Relaxed structures from a DFT study of these cases:
- the reaction AlCl3(CO)* + CO(g) → AlCl3(CO)2* at a top Al atom (originally bonded to 3 O) on bare α-Al2O3(0001)
- the reaction AlCl3(CO)2* + 3 H* (on O) → Al vacancy holding 3 H + AlCl3(CO)2(g) at a top Al atom (originally bonded to 3 O) on bare α-Al2O3(0001)
- the reaction Al* + 3 HCl(g) + 2 CO(g) → Al vacancy holding 3 H + AlCl3(CO)2(g) at a top Al atom (originally bonded to 3 O) on bare α-Al2O3(0001)
- the etch reaction 1/2 Al2O3(s) + 3 HCl(g) + 2 CO(g) → AlCl3(CO)2(g) + 1.5 H2O(g) of bulk Al2O3 (R-3c)
- a top Al atom (originally bonded to 3 O) carrying 3 Cl and 1 CO (the surface has 3 H on its O atoms) on bare α-Al2O3(0001)
- a top Al atom (originally bonded to 3 O) carrying 3 Cl and 2 CO (the surface has 3 H on its O atoms) on bare α-Al2O3(0001)

They can include metastable forms and reference structures, such as a clean host or a free molecule. Learned potentials proposed many of the starting structures, and made any amorphous part.

A slab (56 Al, 2 C, 3 Cl, 3 H and 86 O atoms), relaxed in r2SCAN+rVV10 with the first 35 atoms held:
150
Lattice="12.5758 0 0 -6.2879 10.891 0 0 0 27.5" pbc="T T F"
Al 0.001 0 6
Al 8.085 1.556 6
Al 3.594 3.112 6
Al -0.897 4.668 6
Al 7.187 6.224 6
Al 2.696 7.78 6
Al -1.796 9.335 6
O 11.002 0.59 6.137
O 1.299 1.069 6.137
O 3.871 1.453 6.137
O 6.511 2.146 6.137
O 9.383 2.625 6.137
O -0.621 3.009 6.137
O 2.019 3.702 6.137
O 4.892 4.181 6.137
O 7.464 4.565 6.137
O -2.472 5.258 6.137
O 0.401 5.737 6.137
O 2.972 6.121 6.137
O 5.612 6.814 6.137
O -4.091 7.293 6.137
O -1.519 7.677 6.137
O 1.121 8.369 6.137
O 3.994 8.848 6.137
O 6.565 9.233 6.137
O -3.37 9.925 6.137
O -0.498 10.404 6.137
O 2.074 10.789 6.137
Al 5.391 1.038 7.002
Al 0.899 2.594 7.002
Al 8.984 4.149 7.002
Al 4.492 5.705 7.002
Al 0.001 7.261 7.002
Al -4.491 8.817 7.002
Al 3.594 10.373 7.002
Al 2.697 0.521 7.283
Al 10.778 2.075 7.287
Al 6.29 3.631 7.287
Al 1.798 5.184 7.278
Al -2.697 6.74 7.281
Al 5.392 8.3 7.282
Al 0.901 9.858 7.283
O 4.281 0.062 8.283
O 6.791 0.566 8.288
O 9.587 0.924 8.29
O -0.213 1.62 8.274
O 2.297 2.123 8.272
O 5.113 2.492 8.286
O 7.86 3.177 8.292
O 10.38 3.669 8.28
O 0.607 4.049 8.281
O 3.376 4.73 8.278
O 5.893 5.233 8.277
O 8.698 5.604 8.284
O -1.112 6.284 8.279
O 1.404 6.778 8.273
O 4.208 7.153 8.272
O 6.977 7.844 8.28
O -3.083 8.34 8.281
O -0.286 8.71 8.277
O 2.474 9.398 8.288
O 4.997 9.892 8.277
O -4.775 10.272 8.282
Al -0.002 0.003 9.171
Al 8.082 1.563 9.187
Al 3.595 3.112 9.165
Al -0.908 4.659 9.173
Al 7.186 6.224 9.172
Al 2.709 7.768 9.163
Al -1.79 9.339 9.165
Al 5.393 1.051 9.616
Al 0.895 2.601 9.572
Al 8.975 4.15 9.625
Al 4.497 5.709 9.584
Al -0.002 7.237 9.554
Al -4.485 8.821 9.573
Al 3.591 10.37 9.606
O 11.189 0.482 10.443
O 3.864 1.682 10.439
O 1.294 8.222 10.442
O 8.32 0.113 10.506
O 1.116 0.997 10.481
O 6.691 2.004 10.55
O 9.187 2.514 10.458
O -0.621 3.217 10.47
O 2.175 3.597 10.484
O 4.71 4.097 10.464
O 7.463 4.795 10.478
O -2.284 5.146 10.471
O 0.21 5.652 10.486
O 2.988 6.328 10.476
O 5.787 6.715 10.476
O 8.313 7.205 10.477
O -1.481 7.887 10.485
O 3.807 8.737 10.452
O 6.594 9.444 10.476
O -3.182 9.813 10.47
O -0.644 10.309 10.474
Al 0.933 9.771 11.337
Al 10.751 2.049 11.417
Al -2.682 6.741 11.436
Al 2.72 0.543 11.457
Al 6.292 3.649 11.483
Al 1.79 5.196 11.476
Al 5.39 8.316 11.475
Al 3.613 3.127 11.735
Al 12.565 0.013 11.757
Al 8.092 1.587 11.805
Al -0.94 4.675 11.758
Al 7.177 6.216 11.753
Al 2.721 7.796 11.751
Al -1.777 9.375 11.751
O 2.287 9.359 12.542
O 4.14 0.014 12.557
O 9.615 1.117 12.576
O -0.409 1.549 12.615
O 2.504 2.017 12.618
O 5.129 2.72 12.576
O 7.72 3.15 12.62
O 10.496 3.543 12.584
H 8.451 3.792 12.616
O 0.592 4.258 12.622
O 3.186 4.646 12.614
O 6.056 5.136 12.633
O 8.728 5.777 12.572
O -1.311 6.207 12.631
O 1.578 6.697 12.61
O 4.217 7.38 12.637
O 6.806 7.752 12.62
O -2.899 8.242 12.618
O -0.234 8.966 12.599
O 5.153 9.793 12.581
O -4.756 10.504 12.603
Al 0.921 2.598 12.671
Al -0.005 7.276 12.675
Al -4.482 8.844 12.689
Al 4.48 5.717 12.784
Al 3.608 10.368 13.035
O 7 0.667 13.178
Al 5.261 1.137 13.18
H 10.701 3.24 13.47
H 8.919 5.97 13.49
Al 7.392 0.571 14.986
C 8.179 2.56 15.05
C 0.548 9.413 15.196
Cl 3.303 10.558 15.209
Cl 5.096 1.181 15.363
O 8.654 3.531 15.358
O 0.329 8.352 15.496
Cl 7.508 0.646 17.207

A slab (56 Al, 2 C, 3 Cl, 3 H and 86 O atoms), relaxed in r2SCAN+rVV10 with the first 35 atoms held:
150
Lattice="12.5758 0 0 -6.2879 10.891 0 0 0 27.5" pbc="T T F"
Al 0.001 0 6
Al 8.085 1.556 6
Al 3.594 3.112 6
Al -0.897 4.668 6
Al 7.187 6.224 6
Al 2.696 7.78 6
Al -1.796 9.335 6
O 11.002 0.59 6.137
O 1.299 1.069 6.137
O 3.871 1.453 6.137
O 6.511 2.146 6.137
O 9.383 2.625 6.137
O -0.621 3.009 6.137
O 2.019 3.702 6.137
O 4.892 4.181 6.137
O 7.464 4.565 6.137
O -2.472 5.258 6.137
O 0.401 5.737 6.137
O 2.972 6.121 6.137
O 5.612 6.814 6.137
O -4.091 7.293 6.137
O -1.519 7.677 6.137
O 1.121 8.369 6.137
O 3.994 8.848 6.137
O 6.565 9.233 6.137
O -3.37 9.925 6.137
O -0.498 10.404 6.137
O 2.074 10.789 6.137
Al 5.391 1.038 7.002
Al 0.899 2.594 7.002
Al 8.984 4.149 7.002
Al 4.492 5.705 7.002
Al 0.001 7.261 7.002
Al -4.491 8.817 7.002
Al 3.594 10.373 7.002
Al 2.696 0.519 7.283
Al 10.777 2.074 7.288
Al 6.291 3.632 7.286
Al 1.798 5.185 7.277
Al -2.698 6.74 7.282
Al 5.393 8.3 7.281
Al 0.9 9.858 7.282
O 4.283 0.063 8.282
O 6.793 0.566 8.289
O 9.587 0.928 8.296
O -0.213 1.618 8.278
O 2.296 2.121 8.273
O 5.112 2.492 8.286
O 7.862 3.174 8.293
O 10.38 3.665 8.285
O 0.607 4.047 8.28
O 3.374 4.73 8.276
O 5.891 5.236 8.273
O 8.7 5.603 8.281
O -1.112 6.283 8.278
O 1.404 6.778 8.27
O 4.207 7.155 8.27
O 6.975 7.845 8.279
O -3.083 8.34 8.279
O -0.286 8.71 8.277
O 2.473 9.401 8.29
O 4.995 9.895 8.277
O -4.774 10.274 8.282
Al 12.573 0 9.174
Al 8.083 1.564 9.192
Al 3.591 3.111 9.163
Al -0.908 4.659 9.173
Al 7.191 6.228 9.174
Al 2.708 7.769 9.159
Al -1.792 9.336 9.163
Al 5.39 1.047 9.61
Al 0.893 2.598 9.572
Al 8.98 4.154 9.63
Al 4.498 5.714 9.576
Al -0.006 7.235 9.553
Al -4.483 8.821 9.584
Al 3.594 10.373 9.607
O 3.867 1.681 10.443
O 7.451 4.79 10.449
O 1.296 8.218 10.434
O 3.808 8.737 10.449
O 8.323 0.122 10.515
O 11.182 0.488 10.455
O 1.117 0.997 10.491
O 6.692 2.004 10.543
O 9.173 2.521 10.489
O -0.618 3.213 10.476
O 2.178 3.592 10.485
O 4.704 4.095 10.45
O -2.278 5.146 10.472
O 0.221 5.647 10.476
O 2.993 6.327 10.474
O 5.785 6.709 10.479
O 8.313 7.208 10.475
O -1.478 7.889 10.488
O 6.586 9.451 10.468
O -3.172 9.822 10.462
O -0.639 10.313 10.473
Al 0.936 9.766 11.316
Al 10.749 2.058 11.441
Al 6.278 3.654 11.406
Al 2.722 0.532 11.461
Al 1.798 5.197 11.474
Al -2.686 6.74 11.476
Al 5.402 8.312 11.472
Al 3.612 3.119 11.736
Al 2.728 7.796 11.746
Al -1.776 9.376 11.745
Al 12.569 0.008 11.76
Al 8.092 1.602 11.826
Al -0.918 4.683 11.75
Al 7.201 6.202 11.761
O 2.284 9.362 12.528
O 4.146 0.012 12.566
O 9.607 1.126 12.617
O -0.409 1.545 12.624
O 2.507 2.01 12.623
O 5.14 2.718 12.571
O 7.712 3.2 12.587
O 10.509 3.568 12.584
O 0.608 4.257 12.617
O 3.197 4.645 12.607
O 6.058 5.115 12.62
O 8.731 5.824 12.606
O -1.287 6.208 12.619
O 1.586 6.7 12.606
O 4.221 7.384 12.636
O 6.809 7.747 12.613
O -2.889 8.255 12.616
O -0.225 8.976 12.595
O 5.154 9.791 12.582
O -4.752 10.484 12.606
Al 0.922 2.595 12.655
H 8.931 4.882 12.711
Al 0.005 7.283 12.669
Al 4.489 5.72 12.763
Al -4.476 8.824 12.763
Al 3.607 10.361 13.026
O 7.005 0.68 13.228
Al 5.26 1.137 13.191
H 7.252 3.315 13.42
H -1.892 3.309 13.489
Al 7.371 0.433 15.015
C 0.47 9.298 15.145
C 8.478 2.257 15.243
Cl 3.282 10.39 15.213
Cl 5.132 1.212 15.385
O 0.237 8.235 15.432
O 9.132 3.124 15.533
Cl 7.466 0.409 17.241

A slab (56 Al, 2 C, 3 Cl, 3 H and 86 O atoms), relaxed in r2SCAN+rVV10 with the first 35 atoms held:
150
Lattice="12.5758 0 0 -6.2879 10.891 0 0 0 27.5" pbc="T T F"
Al 0.001 0 6
Al 8.085 1.556 6
Al 3.594 3.112 6
Al -0.897 4.668 6
Al 7.187 6.224 6
Al 2.696 7.78 6
Al -1.796 9.335 6
O 11.002 0.59 6.137
O 1.299 1.069 6.137
O 3.871 1.453 6.137
O 6.511 2.146 6.137
O 9.383 2.625 6.137
O -0.621 3.009 6.137
O 2.019 3.702 6.137
O 4.892 4.181 6.137
O 7.464 4.565 6.137
O -2.472 5.258 6.137
O 0.401 5.737 6.137
O 2.972 6.121 6.137
O 5.612 6.814 6.137
O -4.091 7.293 6.137
O -1.519 7.677 6.137
O 1.121 8.369 6.137
O 3.994 8.848 6.137
O 6.565 9.233 6.137
O -3.37 9.925 6.137
O -0.498 10.404 6.137
O 2.074 10.789 6.137
Al 5.391 1.038 7.002
Al 0.899 2.594 7.002
Al 8.984 4.149 7.002
Al 4.492 5.705 7.002
Al 0.001 7.261 7.002
Al -4.491 8.817 7.002
Al 3.594 10.373 7.002
Al 2.696 0.521 7.284
Al 10.778 2.074 7.287
Al 6.29 3.63 7.289
Al 1.799 5.184 7.277
Al -2.697 6.741 7.279
Al 5.391 8.301 7.283
Al 0.9 9.858 7.281
O 4.278 0.066 8.282
O 6.792 0.571 8.29
O 9.589 0.928 8.292
O -0.213 1.62 8.275
O 2.298 2.121 8.276
O 5.113 2.493 8.292
O 7.862 3.178 8.298
O 10.38 3.669 8.28
O 0.611 4.046 8.275
O 3.379 4.726 8.285
O 5.892 5.231 8.281
O 8.697 5.605 8.282
O -1.113 6.283 8.273
O 1.406 6.774 8.264
O 4.208 7.149 8.269
O 6.973 7.846 8.282
O -3.088 8.341 8.276
O -0.288 8.711 8.27
O 2.475 9.401 8.284
O 4.998 9.895 8.279
O -4.78 10.273 8.286
Al -0.004 0.007 9.181
Al 8.086 1.564 9.192
Al 3.593 3.109 9.179
Al -0.903 4.657 9.164
Al 7.186 6.225 9.172
Al 2.709 7.766 9.15
Al -1.795 9.339 9.157
Al 5.395 1.057 9.618
Al 0.897 2.601 9.57
Al 8.977 4.154 9.626
Al 4.5 5.702 9.588
Al -0.007 7.233 9.553
Al -4.494 8.825 9.575
Al 3.593 10.37 9.609
O 1.298 8.212 10.408
O 3.812 8.73 10.438
O 8.323 0.129 10.502
O 11.184 0.484 10.456
O 1.11 1 10.489
O 3.87 1.685 10.452
O 9.195 2.516 10.472
O -0.615 3.217 10.462
O 2.176 3.59 10.494
O 4.714 4.087 10.488
O 7.464 4.8 10.478
O -2.281 5.158 10.462
O 0.214 5.642 10.466
O 2.991 6.319 10.478
O 5.783 6.716 10.479
O 8.308 7.211 10.476
O -1.491 7.895 10.466
O 6.583 9.447 10.492
O -3.19 9.816 10.466
O -0.644 10.312 10.46
O 6.691 2.014 10.564
Al 0.933 9.755 11.289
Al 10.763 2.059 11.426
Al -2.677 6.752 11.427
Al 2.712 0.541 11.457
Al 6.294 3.646 11.495
Al 1.79 5.195 11.475
Al 5.376 8.323 11.485
Al -0.924 4.704 11.734
Al 7.173 6.222 11.748
Al 2.713 7.791 11.729
Al -1.778 9.371 11.739
Al 12.542 0.011 11.78
Al 8.105 1.611 11.816
Al 3.626 3.111 11.765
O 4.133 0.01 12.537
O 2.272 9.356 12.471
O 9.626 1.113 12.618
O -0.411 1.56 12.622
O 2.502 2.01 12.628
Al 0.923 2.605 12.644
O 5.135 2.686 12.648
O 7.751 3.199 12.614
O -2.059 3.571 12.558
H 8.461 3.864 12.592
O 0.592 4.265 12.617
O 3.187 4.641 12.624
O 6.046 5.138 12.622
O 8.73 5.788 12.573
O -1.291 6.234 12.619
O 1.569 6.701 12.599
O 4.204 7.387 12.636
O 6.798 7.756 12.624
O -2.902 8.243 12.61
O -0.231 8.991 12.58
O 5.115 9.804 12.615
O -4.768 10.504 12.61
Al -4.486 8.846 12.686
Al 4.471 5.725 12.77
Al 0.005 7.314 12.762
Al 3.546 10.339 13.08
O 7.055 0.8 13.212
Al 5.281 1.065 13.214
H -1.775 3.334 13.44
H 8.921 6.015 13.484
Al 7.498 1.128 14.963
C 9.331 2.183 14.958
C 6.699 3.166 15
Cl 2.852 10.279 15.23
O 10.299 2.683 15.258
O 6.337 4.187 15.303
Cl 5.216 0.595 15.399
Cl 7.744 1.549 17.133

A molecule (1 Al, 2 C, 3 Cl and 2 O atoms), relaxed in r2SCAN+rVV10:
8
pbc="F F F"
Al -0.002 0 0.001
Cl 0.872 -1.3 -1.436
Cl -2.103 -0.03 0.322
Cl 1.224 1.331 1.115
C -0.259 1.536 -1.549
O -0.388 2.32 -2.341
C 0.26 -1.536 1.549
O 0.396 -2.32 2.339
